Relaxed surfaces of BaSn2O5 (C2/c)

Miller indices refer to the conventional cell with roughly a = 12.2 Å, b = 16.0 Å, c = 5.5 Å, beta = 96.8°. A slab's termination, or an adsorbate's site, needn't be the most stable one. Unless it was free, the lattice is the bulk crystal's, which may come from another functional.

A (100) slab (8 Ba, 40 O and 16 Sn atoms), relaxed in r2SCAN:
64
Lattice="5.4755 0 0 0 15.9528 0 0 0 26.9502" pbc="T T F"
Ba 4.001 2.189 8.178
Ba 1.264 13.764 8.178
O 2.744 0.304 9.062
O 0.007 15.649 9.062
O 0.756 2.507 9.183
O 3.494 13.446 9.183
O 3.147 4.18 9.425
O 0.476 5.604 9.442
O 3.214 10.349 9.442
O 0.41 11.773 9.425
O 3.257 7.182 9.456
O 0.519 8.771 9.456
Sn 1.226 0.818 10.372
Sn 1.417 7.171 10.402
Sn 4.154 8.782 10.402
Sn 3.964 15.135 10.372
Sn 1.378 3.945 10.46
Sn 4.142 5.543 10.494
Sn 1.404 10.41 10.494
Sn 4.116 12.008 10.46
O 5.015 0.561 11.478
O 2.302 5.644 11.54
O 5.078 7.215 11.493
O 2.34 8.738 11.493
O 5.04 10.309 11.54
O 2.277 15.392 11.478
O 1.96 2.377 11.573
O 4.697 13.576 11.573
O 5.168 4.259 11.677
O 2.43 11.694 11.677
Ba 4.046 2.199 13.067
Ba 1.308 13.754 13.067
Ba 0.667 5.777 13.883
Ba 3.404 10.176 13.883
O 5.02 3.717 15.273
O 2.282 12.236 15.273
O 2.41 2.332 15.41
O 2.753 5.6 15.377
O 0.015 10.353 15.377
O 5.148 13.621 15.41
O 5.11 0.762 15.457
O 5.173 7.416 15.472
O 2.436 8.537 15.472
O 2.372 15.191 15.457
Sn 3.296 0.806 16.549
Sn 0.57 2.434 16.456
Sn 3.334 4.032 16.49
Sn 0.597 11.921 16.49
Sn 3.308 13.519 16.456
Sn 0.558 15.147 16.549
Sn 3.487 7.159 16.578
Sn 0.749 8.794 16.578
O 1.455 0.794 17.495
O 4.236 2.372 17.508
O 1.565 3.797 17.525
O 4.303 12.156 17.525
O 1.499 13.581 17.508
O 4.193 15.158 17.495
O 3.956 5.469 17.767
O 1.218 10.483 17.767
O 1.968 7.672 17.888
O 4.706 8.28 17.888
Ba 0.711 5.788 18.772
Ba 3.449 10.165 18.772

A (110) slab (8 Ba, 40 O and 16 Sn atoms), relaxed in r2SCAN with the first 36 atoms held:
64
Lattice="5.4755 0 0 0.763 10.0102 0 0 0 34.6444" pbc="T T F"
O 3.044 3.655 12.336
O 1.09 7.299 12.356
Sn 2.132 5.608 12.54
Ba 2.135 9.846 12.553
O 5.78 4.87 13.301
Sn 4.87 6.883 13.507
O 4.212 8.75 13.465
O 3.173 5.887 14.219
O 0.22 0.389 14.652
Ba 4.109 3.247 15.139
O 2.958 1.077 15.173
O 5.527 7.346 15.317
Sn 4.87 9.371 15.394
Sn 1.369 0.64 16.364
O 0.712 2.664 16.44
Ba 2.129 6.763 16.618
O 3.28 8.934 16.584
O 6.018 9.621 17.106
O 3.065 4.123 17.539
O 2.026 1.26 18.293
Sn 1.369 3.127 18.25
O 0.459 5.14 18.456
Ba 4.104 0.164 19.205
Sn 4.107 4.402 19.217
O 5.148 2.711 19.401
O 3.195 6.355 19.421
O 2.279 3.869 20.132
Sn 1.369 5.717 20.214
O 5.933 7.586 20.355
O 5.018 5.126 21.042
Sn 4.107 6.994 21.182
O 3.196 8.843 21.264
O 2.28 6.357 21.975
O 5.803 10 21.995
Ba 0.609 2.537 22.191
Sn 1.369 8.309 22.179
O 3.798 0.962 8.052
O 1.249 2.195 8.845
Sn 2.21 0.212 9.003
O 3.316 8.325 9.08
Sn 4.868 1.653 9.577
Ba 5.654 7.49 9.662
O 3.988 3.598 9.767
O 1.131 9.909 9.905
Sn 2.142 3.03 10.521
O 3.065 1.163 10.685
O 1.214 4.902 10.675
O 0.337 2.418 11.407
Sn 4.871 4.262 11.542
O 3.978 6.142 11.606
O 5.009 7.565 22.956
O 2.72 1.455 23.079
Sn 4.09 9.576 23.147
O 2.374 8.637 23.888
O 4.834 3.321 24.158
O 2.176 3.832 24.601
Ba 3.647 5.845 24.788
O 3.929 0.034 24.98
Sn 3.346 2.149 24.982
Sn 0.572 3.491 25.826
O 1.768 1.831 26.201
O 5.632 5.345 26.25
Ba 1.267 9.822 26.28
O 4.631 2.228 26.567

A (100) slab (12 Ba, 60 O and 24 Sn atoms), relaxed in r2SCAN with the first 36 atoms held:
96
Lattice="5.4755 0 0 0 15.9528 0 0 0 32.9983" pbc="T T F"
Ba 4.104 2.141 13.002
Ba 1.366 13.812 13.002
Ba 0.609 5.836 13.948
Ba 3.346 10.117 13.948
O 5.04 3.688 15.331
O 2.686 5.514 15.337
O 4.933 7.545 15.287
O 2.195 8.408 15.287
O 5.424 10.439 15.337
O 2.302 12.265 15.331
O 2.433 2.324 15.447
O 5.171 13.629 15.447
O 5.17 0.772 15.482
O 2.432 15.18 15.482
Sn 3.344 0.801 16.499
Sn 0.606 2.451 16.499
Sn 3.344 4.052 16.499
Sn 3.344 7.174 16.499
Sn 0.606 8.779 16.499
Sn 0.606 11.901 16.499
Sn 3.344 13.501 16.499
Sn 0.606 15.152 16.499
O 1.517 0.772 17.516
O 4.255 15.18 17.516
O 4.254 2.324 17.551
O 1.516 13.629 17.551
O 1.647 3.688 17.668
O 4.001 5.514 17.661
O 1.754 7.545 17.712
O 4.492 8.408 17.712
O 1.263 10.439 17.661
O 4.385 12.265 17.668
Ba 0.603 5.836 19.05
Ba 3.341 10.117 19.05
Ba 2.583 2.141 19.996
Ba 5.321 13.812 19.996
Ba 4.055 2.245 8.151
Ba 1.317 13.708 8.151
O 2.849 0.332 9.048
O 0.111 15.62 9.048
O 0.799 2.507 9.182
O 3.537 13.445 9.182
O 3.173 4.184 9.427
O 0.496 5.601 9.449
O 3.234 10.352 9.449
O 0.435 11.769 9.427
O 3.278 7.183 9.465
O 0.54 8.77 9.465
Sn 1.313 0.82 10.339
Sn 4.05 15.132 10.339
Sn 1.438 7.17 10.413
Sn 4.175 8.783 10.413
Sn 1.406 3.953 10.473
Sn 4.164 5.544 10.508
Sn 1.426 10.409 10.508
Sn 4.144 12 10.473
O 5.13 0.514 11.476
O 2.32 5.64 11.545
O 5.097 7.21 11.496
O 2.359 8.743 11.496
O 5.058 10.313 11.545
O 2.392 15.439 11.476
O 2.01 2.376 11.564
O 4.748 13.577 11.564
O 5.185 4.237 11.675
O 2.448 11.716 11.675
O 1.502 4.237 21.324
O 4.239 11.716 21.324
O 4.677 2.376 21.435
O 1.939 13.577 21.435
O 1.557 0.514 21.523
O 4.367 5.64 21.453
O 1.59 7.21 21.502
O 4.328 8.743 21.502
O 1.629 10.313 21.453
O 4.295 15.439 21.523
Sn 5.281 3.953 22.526
Sn 2.523 5.544 22.49
Sn 5.261 10.409 22.49
Sn 2.543 12 22.526
Sn 5.25 7.17 22.585
Sn 2.512 8.783 22.585
Sn 5.375 0.82 22.659
Sn 2.637 15.132 22.659
O 0.715 5.601 23.549
O 3.41 7.183 23.534
O 0.672 8.77 23.534
O 3.453 10.352 23.549
O 3.514 4.184 23.571
O 0.776 11.769 23.571
O 0.413 2.507 23.817
O 3.15 13.445 23.817
O 3.838 0.332 23.951
O 1.101 15.62 23.951
Ba 2.632 2.245 24.847
Ba 5.37 13.708 24.847
